Relaxed surfaces of ScCoC2 (P4/nmm)

Miller indices refer to the conventional cell with roughly a = 3.3 Å, c = 7.2 Å. A slab's termination, or an adsorbate's site, needn't be the most stable one. Unless it was free, the lattice is the bulk crystal's, which may come from another functional.

A (111) slab (16 C, 8 Co and 8 Sc atoms), relaxed in RPBE:
32
Lattice="4.794 0 0 2.397 7.6103 0 0 0 23.3196" pbc="T T F"
C 2.397 7.498 7.776
C 4.794 1.237 7.858
Sc 2.397 1.175 7.997
Co 3.623 6.114 8.285
Co 5.965 6.114 8.285
C 2.397 3.338 8.509
Sc 4.794 3.332 8.621
C 2.397 4.666 8.979
C 4.794 6.782 9.67
C 2.397 0.497 10.199
Sc 4.794 0.463 10.223
Co 3.595 5.325 10.517
Co 5.993 5.325 10.517
C 4.794 2.601 10.847
Sc 2.397 2.599 10.876
C 4.794 3.954 11.322
C 2.397 5.982 11.998
Sc 4.794 7.337 12.444
C 2.397 7.334 12.473
Co 3.596 4.611 12.802
Co 5.992 4.611 12.802
C 2.397 1.828 13.12
Sc 4.794 1.863 13.097
C 2.397 3.154 13.65
C 4.794 5.27 14.341
Sc 2.397 6.604 14.699
C 4.794 6.598 14.811
Co 1.226 3.822 15.035
Co 3.568 3.822 15.035
Sc 2.397 1.15 15.322
C 4.794 1.089 15.462
C 4.794 2.438 15.544

A (111) slab with H added as an adsorbate (32 C, 16 Co, 1 H and 16 Sc atoms), relaxed in RPBE with the first 32 atoms held:
65
Lattice="2.397 7.6103 0 -9.588 0 0 0 0 23.3196" pbc="T T F"
C -7.191 7.498 6.526
C -2.397 7.498 6.526
C -4.794 1.237 6.608
C 0 1.237 6.608
Sc -7.191 1.175 6.747
Sc -2.397 1.175 6.747
Co -5.965 6.114 7.035
Co -3.623 6.114 7.035
Co -1.171 6.114 7.035
Co 1.171 6.114 7.035
C -7.191 3.338 7.259
C -2.397 3.338 7.259
Sc -4.794 3.332 7.371
Sc 0 3.332 7.371
C -7.191 4.666 7.729
C -2.397 4.666 7.729
C -4.794 6.782 8.42
C 0 6.782 8.42
C -7.191 0.497 8.949
C -2.397 0.497 8.949
Sc -4.794 0.463 8.973
Sc 0 0.463 8.973
Co -5.993 5.325 9.267
Co -3.595 5.325 9.267
Co -1.199 5.325 9.267
Co 1.199 5.325 9.267
Sc -7.191 2.599 9.626
C -4.794 2.601 9.597
Sc -2.397 2.599 9.626
C 0 2.601 9.597
C -4.794 3.954 10.072
C 0 3.954 10.072
C -7.191 5.985 10.747
C -2.396 5.986 10.741
C -7.189 7.334 11.228
Sc -4.793 7.343 11.198
C -2.399 7.336 11.226
Sc -0.001 7.331 11.184
Co -3.596 4.612 11.544
Co -1.199 4.607 11.543
Co -5.991 4.61 11.561
Co 1.198 4.607 11.559
Sc -4.793 1.864 11.842
Sc -0.001 1.862 11.844
C -7.191 1.842 11.896
C -2.398 1.818 11.859
C -2.399 3.148 12.368
C -7.191 3.194 12.362
C -4.787 5.264 13.087
C -0.008 5.262 13.084
Sc -7.191 6.588 13.446
Sc -2.397 6.594 13.441
C -4.795 6.592 13.562
C 0.001 6.589 13.557
Co -5.993 3.808 13.816
Co -3.558 3.815 13.769
Co -1.239 3.814 13.768
Co 1.196 3.806 13.815
Sc -7.192 1.127 14.085
Sc -2.397 1.141 14.064
C -4.793 1.076 14.225
C -0.003 1.074 14.227
C -4.726 2.421 14.285
C -0.071 2.419 14.284
H -7.193 3.484 14.915

A (111) slab with H added as an adsorbate (32 C, 16 Co, 1 H and 16 Sc atoms), relaxed in RPBE with the first 32 atoms held:
65
Lattice="2.397 7.6103 0 -9.588 0 0 0 0 23.3196" pbc="T T F"
C -7.191 7.498 6.526
C -2.397 7.498 6.526
C -4.794 1.237 6.608
C 0 1.237 6.608
Sc -7.191 1.175 6.747
Sc -2.397 1.175 6.747
Co -5.965 6.114 7.035
Co -3.623 6.114 7.035
Co -1.171 6.114 7.035
Co 1.171 6.114 7.035
C -7.191 3.338 7.259
C -2.397 3.338 7.259
Sc -4.794 3.332 7.371
Sc 0 3.332 7.371
C -7.191 4.666 7.729
C -2.397 4.666 7.729
C -4.794 6.782 8.42
C 0 6.782 8.42
C -7.191 0.497 8.949
C -2.397 0.497 8.949
Sc -4.794 0.463 8.973
Sc 0 0.463 8.973
Co -5.993 5.325 9.267
Co -3.595 5.325 9.267
Co -1.199 5.325 9.267
Co 1.199 5.325 9.267
Sc -7.191 2.599 9.626
C -4.794 2.601 9.597
Sc -2.397 2.599 9.626
C 0 2.601 9.597
C -4.794 3.954 10.072
C 0 3.954 10.072
C -7.193 5.98 10.748
C -2.392 5.981 10.748
C -7.188 7.335 11.223
Sc -4.794 7.331 11.209
C -2.4 7.336 11.224
Sc 0 7.336 11.178
Co -1.193 4.608 11.546
Co 1.2 4.606 11.547
Co -5.988 4.621 11.565
Co -3.593 4.623 11.567
Sc -4.789 1.861 11.839
Sc -0.006 1.867 11.834
C -7.191 1.823 11.865
C -2.399 1.822 11.856
C -2.4 3.146 12.389
C -7.196 3.158 12.385
C -4.791 5.18 13.096
C -0.004 5.26 13.098
Sc -7.24 6.596 13.415
Sc -2.349 6.592 13.419
C 0 6.603 13.544
C -4.796 6.557 13.618
Co -8.369 3.81 13.775
Co -6.024 3.792 13.783
Co -3.572 3.786 13.783
Co -1.231 3.807 13.771
Sc -7.192 1.2 14.038
Sc -2.398 1.142 14.063
C -4.799 1.067 14.216
C 0.002 1.076 14.21
C -4.799 2.417 14.313
C -0.006 2.427 14.281
H -4.798 6.593 14.749

A (111) slab with Cl added as an adsorbate (32 C, 1 Cl, 16 Co and 16 Sc atoms), relaxed in RPBE with the first 32 atoms held:
65
Lattice="2.397 7.6103 0 -9.588 0 0 0 0 23.3196" pbc="T T F"
C -7.191 7.498 6.526
C -2.397 7.498 6.526
C -4.794 1.237 6.608
C 0 1.237 6.608
Sc -7.191 1.175 6.747
Sc -2.397 1.175 6.747
Co -5.965 6.114 7.035
Co -3.623 6.114 7.035
Co -1.171 6.114 7.035
Co 1.171 6.114 7.035
C -7.191 3.338 7.259
C -2.397 3.338 7.259
Sc -4.794 3.332 7.371
Sc 0 3.332 7.371
C -7.191 4.666 7.729
C -2.397 4.666 7.729
C -4.794 6.782 8.42
C 0 6.782 8.42
C -7.191 0.497 8.949
C -2.397 0.497 8.949
Sc -4.794 0.463 8.973
Sc 0 0.463 8.973
Co -5.993 5.325 9.267
Co -3.595 5.325 9.267
Co -1.199 5.325 9.267
Co 1.199 5.325 9.267
Sc -7.191 2.599 9.626
C -4.794 2.601 9.597
Sc -2.397 2.599 9.626
C 0 2.601 9.597
C -4.794 3.954 10.072
C 0 3.954 10.072
C -7.19 5.988 10.737
C -2.397 5.979 10.748
C -7.194 7.34 11.222
Sc -4.793 7.328 11.174
C -2.393 7.334 11.222
Sc -0.002 7.345 11.202
Co -5.993 4.606 11.535
Co 1.2 4.611 11.538
Co -3.598 4.597 11.573
Co -1.195 4.601 11.577
C -7.191 1.815 11.846
Sc -4.792 1.864 11.834
Sc -0.003 1.867 11.835
C -2.397 1.845 11.924
C -7.193 3.146 12.35
C -2.397 3.202 12.377
C -4.812 5.256 13.075
C 0.016 5.251 13.08
Sc -7.19 6.579 13.424
Sc -2.398 6.579 13.422
C -4.793 6.585 13.544
C -0.002 6.578 13.559
Co -8.343 3.81 13.756
Co -6.041 3.81 13.755
Co -3.607 3.814 13.853
Co -1.189 3.812 13.855
Sc -7.19 1.131 14.047
Sc -2.398 1.093 14.114
C -4.801 1.064 14.225
C 0.006 1.063 14.227
C -4.939 2.396 14.248
C 0.144 2.395 14.252
Cl -2.4 3.384 15.734

A (111) slab with Cl added as an adsorbate (32 C, 1 Cl, 16 Co and 16 Sc atoms), relaxed in RPBE with the first 32 atoms held:
65
Lattice="2.397 7.6103 0 -9.588 0 0 0 0 23.3196" pbc="T T F"
C -7.191 7.498 6.526
C -2.397 7.498 6.526
C -4.794 1.237 6.608
C 0 1.237 6.608
Sc -7.191 1.175 6.747
Sc -2.397 1.175 6.747
Co -5.965 6.114 7.035
Co -3.623 6.114 7.035
Co -1.171 6.114 7.035
Co 1.171 6.114 7.035
C -7.191 3.338 7.259
C -2.397 3.338 7.259
Sc -4.794 3.332 7.371
Sc 0 3.332 7.371
C -7.191 4.666 7.729
C -2.397 4.666 7.729
C -4.794 6.782 8.42
C 0 6.782 8.42
C -7.191 0.497 8.949
C -2.397 0.497 8.949
Sc -4.794 0.463 8.973
Sc 0 0.463 8.973
Co -5.993 5.325 9.267
Co -3.595 5.325 9.267
Co -1.199 5.325 9.267
Co 1.199 5.325 9.267
Sc -7.191 2.599 9.626
C -4.794 2.601 9.597
Sc -2.397 2.599 9.626
C 0 2.601 9.597
C -4.794 3.954 10.072
C 0 3.954 10.072
C -2.395 5.988 10.736
C -7.192 5.979 10.759
C -7.191 7.326 11.236
Sc -4.8 7.339 11.199
C -2.397 7.339 11.215
Sc 0.006 7.337 11.193
Co -3.593 4.615 11.54
Co -1.2 4.611 11.538
Co -5.989 4.606 11.569
Co 1.194 4.603 11.568
Sc -4.8 1.87 11.84
Sc 0.006 1.859 11.849
C -7.192 1.829 11.886
C -2.396 1.828 11.857
C -7.193 3.159 12.398
C -2.397 3.155 12.375
C -4.769 5.284 13.076
C -0.026 5.296 13.078
Sc -2.394 6.6 13.428
Sc -7.195 6.581 13.529
C -4.778 6.617 13.523
C -0.016 6.628 13.522
Co -5.991 3.821 13.83
Co -3.56 3.826 13.762
Co -1.236 3.827 13.761
Co 1.195 3.821 13.829
Sc -7.185 1.115 14.07
Sc -2.403 1.163 14.062
C -4.797 1.08 14.229
C 0.001 1.081 14.244
C -4.742 2.424 14.274
C -0.054 2.425 14.276
Cl -7.192 4.682 15.603

A (111) slab with O added as an adsorbate (32 C, 16 Co, 1 O and 16 Sc atoms), relaxed in RPBE with the first 32 atoms held:
65
Lattice="2.397 7.6103 0 -9.588 0 0 0 0 23.3196" pbc="T T F"
C -7.191 7.498 6.526
C -2.397 7.498 6.526
C -4.794 1.237 6.608
C 0 1.237 6.608
Sc -7.191 1.175 6.747
Sc -2.397 1.175 6.747
Co -5.965 6.114 7.035
Co -3.623 6.114 7.035
Co -1.171 6.114 7.035
Co 1.171 6.114 7.035
C -7.191 3.338 7.259
C -2.397 3.338 7.259
Sc -4.794 3.332 7.371
Sc 0 3.332 7.371
C -7.191 4.666 7.729
C -2.397 4.666 7.729
C -4.794 6.782 8.42
C 0 6.782 8.42
C -7.191 0.497 8.949
C -2.397 0.497 8.949
Sc -4.794 0.463 8.973
Sc 0 0.463 8.973
Co -5.993 5.325 9.267
Co -3.595 5.325 9.267
Co -1.199 5.325 9.267
Co 1.199 5.325 9.267
Sc -7.191 2.599 9.626
C -4.794 2.601 9.597
Sc -2.397 2.599 9.626
C 0 2.601 9.597
C -4.794 3.954 10.072
C 0 3.954 10.072
C -7.191 5.979 10.743
C -2.396 5.978 10.74
C -7.196 7.331 11.225
Sc -4.792 7.329 11.18
C -2.392 7.326 11.229
Sc -0.002 7.341 11.214
Co -5.992 4.602 11.541
Co 1.199 4.599 11.541
Co -3.598 4.595 11.563
Co -1.195 4.596 11.564
Sc -4.795 1.856 11.842
Sc 0.001 1.861 11.841
C -7.19 1.815 11.851
C -2.398 1.833 11.902
C -2.395 3.201 12.292
C -7.192 3.145 12.368
C -4.772 5.229 13.097
C -0.024 5.232 13.105
Sc -7.197 6.581 13.437
Sc -2.39 6.557 13.45
C -4.793 6.564 13.544
C 0.004 6.553 13.574
Co -3.582 3.743 13.836
Co -1.215 3.74 13.835
Co -8.354 3.803 13.761
Co -6.027 3.803 13.759
Sc -7.186 1.106 14.053
C -4.821 1.037 14.228
C 0.031 1.044 14.23
Sc -2.398 1.177 14.163
C -4.93 2.371 14.258
C 0.133 2.378 14.258
O -2.399 3.049 15.105

A (111) slab with O added as an adsorbate (32 C, 16 Co, 1 O and 16 Sc atoms), relaxed in RPBE with the first 32 atoms held:
65
Lattice="2.397 7.6103 0 -9.588 0 0 0 0 23.3196" pbc="T T F"
C -7.191 7.498 6.526
C -2.397 7.498 6.526
C -4.794 1.237 6.608
C 0 1.237 6.608
Sc -7.191 1.175 6.747
Sc -2.397 1.175 6.747
Co -5.965 6.114 7.035
Co -3.623 6.114 7.035
Co -1.171 6.114 7.035
Co 1.171 6.114 7.035
C -7.191 3.338 7.259
C -2.397 3.338 7.259
Sc -4.794 3.332 7.371
Sc 0 3.332 7.371
C -7.191 4.666 7.729
C -2.397 4.666 7.729
C -4.794 6.782 8.42
C 0 6.782 8.42
C -7.191 0.497 8.949
C -2.397 0.497 8.949
Sc -4.794 0.463 8.973
Sc 0 0.463 8.973
Co -5.993 5.325 9.267
Co -3.595 5.325 9.267
Co -1.199 5.325 9.267
Co 1.199 5.325 9.267
Sc -7.191 2.599 9.626
C -4.794 2.601 9.597
Sc -2.397 2.599 9.626
C 0 2.601 9.597
C -4.794 3.954 10.072
C 0 3.954 10.072
C -2.395 6 10.729
C -7.193 5.98 10.765
C -7.188 7.317 11.241
Sc -4.803 7.341 11.207
C -2.398 7.347 11.213
Sc 0.009 7.335 11.197
Co -3.588 4.619 11.528
Co -1.206 4.617 11.528
Co -5.985 4.602 11.578
Co 1.187 4.599 11.58
Sc -4.798 1.869 11.84
C -7.195 1.838 11.907
C -2.392 1.826 11.86
Sc 0.005 1.844 11.857
C -7.194 3.185 12.376
C -2.394 3.161 12.355
C -4.73 5.32 13.052
C -0.067 5.329 13.057
Sc -2.395 6.613 13.429
C -4.761 6.634 13.528
C -0.029 6.642 13.526
Co -3.569 3.837 13.744
Co -1.221 3.832 13.747
Sc -7.189 6.53 13.65
Co -5.985 3.87 13.866
Co 1.193 3.867 13.871
Sc -7.179 1.136 14.072
Sc -2.404 1.181 14.063
C -4.802 1.098 14.219
C 0.014 1.09 14.278
C -4.739 2.444 14.279
C -0.06 2.432 14.287
O -7.192 4.805 14.911

A (111) slab (20 C, 10 Co and 10 Sc atoms), relaxed in r2SCAN:
40
Lattice="4.7218 0 0 2.3609 7.5509 0 0 0 25.4409" pbc="T T F"
C 4.722 1.241 7.848
C 2.361 7.452 7.775
Sc 2.361 1.185 7.962
Co 3.573 6.085 8.281
Co 5.871 6.085 8.281
C 2.361 3.346 8.478
Sc 4.722 3.339 8.586
C 2.361 4.659 8.971
C 4.722 6.765 9.645
C 2.361 0.539 10.151
Sc 4.722 0.491 10.182
Co 3.543 5.318 10.477
Co 5.901 5.318 10.477
Sc 2.361 2.625 10.828
C 4.722 2.611 10.792
C 4.722 3.952 11.257
C 2.361 5.973 11.93
C 2.361 7.319 12.388
Sc 4.722 7.32 12.379
Co 3.544 4.598 12.72
Co 5.9 4.598 12.72
C 2.361 1.878 13.053
Sc 4.722 1.877 13.062
C 2.361 3.223 13.511
C 4.722 5.244 14.183
Sc 2.361 6.571 14.613
C 4.722 6.586 14.649
Co 3.543 3.879 14.964
Co 5.901 3.879 14.964
C 4.722 1.107 15.29
Sc 2.361 1.154 15.259
C 4.722 2.432 15.796
C 2.361 4.537 16.47
Sc 4.722 5.858 16.855
C 2.361 5.851 16.963
Co 1.149 3.112 17.16
Co 3.573 3.112 17.16
Sc 4.722 0.461 17.479
C 2.361 0.405 17.593
C 2.361 1.745 17.666

A (110) slab (40 C, 20 Co and 20 Sc atoms), relaxed in r2SCAN:
80
Lattice="4.7218 0 0 0 14.3447 0 0 0 26.7046" pbc="T T F"
Co 1.18 0 7.632
Co 3.541 0 7.632
C 2.361 4.682 8.53
C 0 9.663 8.53
C 0 1.129 8.641
Sc 2.361 2.422 8.644
C 0 2.524 8.581
C 2.361 11.821 8.581
Sc 0 11.922 8.644
C 2.361 13.216 8.641
Sc 0 4.693 8.703
Sc 2.361 9.651 8.703
C 2.361 5.974 8.871
C 0 8.371 8.871
Co 1.18 7.172 9.732
Co 3.541 7.172 9.732
Co 1.18 0 9.894
Co 3.541 0 9.894
C 0 6.079 10.91
C 2.361 8.266 10.91
C 2.361 1.064 11.039
Sc 0 2.453 11.006
C 2.361 2.484 10.984
C 0 4.665 10.965
Sc 2.361 4.669 11.029
Sc 0 9.676 11.029
C 2.361 9.68 10.965
C 0 11.861 10.984
Sc 2.361 11.892 11.006
C 0 13.281 11.039
Co 1.18 7.172 12.108
Co 3.541 7.172 12.108
Co 1.18 0 12.244
Co 3.541 0 12.244
C 2.361 4.68 13.347
C 2.361 6.098 13.289
C 0 8.247 13.289
C 0 9.665 13.347
C 0 1.074 13.415
C 0 2.492 13.357
Sc 2.361 2.48 13.353
Sc 0 4.692 13.351
Sc 2.361 9.653 13.351
Sc 0 11.864 13.353
C 2.361 11.852 13.357
C 2.361 13.27 13.415
Co 1.18 7.172 14.461
Co 3.541 7.172 14.461
Co 1.18 0 14.596
Co 3.541 0 14.596
Sc 0 2.504 15.676
C 2.361 2.507 15.739
C 0 4.688 15.72
Sc 2.361 4.72 15.699
C 0 6.108 15.666
C 2.361 8.236 15.666
Sc 0 9.625 15.699
C 2.361 9.656 15.72
C 0 11.837 15.739
Sc 2.361 11.841 15.676
C 2.361 1.094 15.795
C 0 13.251 15.795
Co 1.18 7.172 16.811
Co 3.541 7.172 16.811
Co 1.18 0 16.972
Co 3.541 0 16.972
C 0 1.199 17.834
C 2.361 13.146 17.834
Sc 2.361 2.479 18.002
Sc 0 11.866 18.002
C 2.361 4.648 18.123
Sc 0 4.75 18.06
C 2.361 6.044 18.063
C 0 8.301 18.063
Sc 2.361 9.595 18.06
C 0 9.696 18.123
C 0 2.491 18.175
C 2.361 11.854 18.175
Co 1.18 7.172 19.072
Co 3.541 7.172 19.072

A (211) slab (28 C, 14 Co and 14 Sc atoms), relaxed in r2SCAN:
56
Lattice="7.4659 0 0 -2.9863 7.3261 0 0 0 25.4258" pbc="T T F"
C 3.416 5.534 7.678
C 3.443 6.835 7.804
Co 4.792 0.642 8.117
Sc 3.502 3.357 8.273
Sc -1.871 5.769 8.565
Co -0.351 0.96 8.734
C 5.598 3.563 8.86
C 5.593 2.167 9.136
C 0.335 7.207 9.066
C 0.317 5.843 9.2
Co 1.91 1.092 9.413
Sc 0.292 3.699 9.701
Sc 2.565 6.018 9.934
Co 4.128 1.303 10.205
C 0.408 0.221 10.331
C 2.591 3.854 10.288
C 2.63 2.472 10.639
C 4.838 6.173 10.685
Co 6.365 1.454 10.883
Sc 4.842 4.02 11.143
Sc -0.386 6.351 11.419
Co 1.131 1.589 11.611
C -0.377 4.18 11.828
C 4.866 0.548 11.851
C -0.378 2.785 12.118
C 1.87 6.483 12.128
Co 3.355 1.771 12.353
Sc 1.868 4.325 12.573
Sc 4.105 6.653 12.853
Co 5.604 1.881 13.073
C 1.872 0.867 13.308
C 4.103 4.495 13.298
C 4.093 3.104 13.575
C -1.116 6.798 13.598
Co 0.362 2.062 13.815
Sc -1.108 4.627 14.007
Sc 1.13 6.958 14.283
Co 2.594 2.198 14.542
C 1.135 4.805 14.741
C 6.329 1.18 14.787
C 1.085 3.431 15.094
C 3.382 7.124 15.138
Co 4.831 2.349 15.221
Sc 3.407 4.96 15.492
Sc -1.786 7.279 15.725
Co -0.416 2.56 16.012
C -1.81 5.135 16.226
C 3.366 1.485 16.29
C 5.638 3.771 16.36
C 3.361 0.089 16.566
Co 1.844 2.692 16.692
Sc 0.378 5.209 16.861
Sc 5.457 0.295 17.153
Co 4.167 3.01 17.309
C 2.53 4.143 17.622
C 2.556 5.444 17.748

A (110) slab (40 C, 20 Co and 20 Sc atoms), relaxed in r2SCAN:
80
Lattice="4.7218 0 0 0 14.3447 0 0 0 26.7046" pbc="T T F"
C 2.361 2.514 7.458
C 0 4.659 7.458
Sc 0 2.431 7.606
Sc 2.361 4.741 7.606
C 2.361 1.214 7.791
C 0 5.958 7.791
Co 1.15 0.054 8.674
Co 3.572 0.054 8.674
Co 1.211 7.118 8.674
Co 3.511 7.118 8.674
C 0 9.647 9.659
Sc 2.361 9.673 9.747
Sc 0 11.844 9.747
C 2.361 11.87 9.659
C 0 1.101 9.779
C 2.361 6.071 9.779
C 0 8.251 9.764
C 2.361 13.266 9.764
C 0 2.517 9.883
Sc 2.361 2.473 9.936
Sc 0 4.7 9.936
C 2.361 4.656 9.883
Co 1.182 7.182 11.001
Co 3.54 7.182 11.001
Co 1.179 14.335 11.001
Co 3.543 14.335 11.001
Sc 0 9.644 12.101
C 2.361 9.661 12.076
C 0 11.856 12.076
Sc 2.361 11.873 12.101
C 2.361 1.061 12.188
C 0 6.111 12.188
C 2.361 8.243 12.157
C 0 13.274 12.157
Sc 0 2.48 12.254
C 2.361 2.481 12.254
C 0 4.691 12.254
Sc 2.361 4.692 12.254
Co 1.176 0 13.352
Co 3.546 0 13.352
Co 1.185 7.172 13.352
Co 3.537 7.172 13.352
C 0 1.071 14.547
C 2.361 6.102 14.547
C 0 8.234 14.517
C 0 9.654 14.45
Sc 2.361 9.652 14.451
Sc 0 11.865 14.451
C 2.361 11.863 14.45
C 2.361 13.283 14.517
C 0 2.489 14.629
Sc 2.361 2.472 14.604
Sc 0 4.701 14.604
C 2.361 4.684 14.629
Co 1.179 0.01 15.704
Co 3.543 0.01 15.704
Co 1.182 7.162 15.704
Co 3.54 7.162 15.704
Sc 0 9.645 16.768
C 2.361 9.689 16.822
C 0 11.828 16.822
Sc 2.361 11.872 16.768
C 2.361 1.079 16.941
C 0 6.093 16.941
C 2.361 8.273 16.926
C 0 13.244 16.926
Sc 0 2.5 16.957
C 2.361 2.475 17.046
C 0 4.697 17.046
Sc 2.361 4.672 16.957
Co 1.211 7.226 18.031
Co 3.511 7.226 18.031
Co 1.15 14.291 18.031
Co 3.572 14.291 18.031
C 0 8.386 18.914
C 2.361 13.131 18.914
Sc 2.361 9.603 19.098
Sc 0 11.914 19.098
C 0 9.686 19.247
C 2.361 11.831 19.247
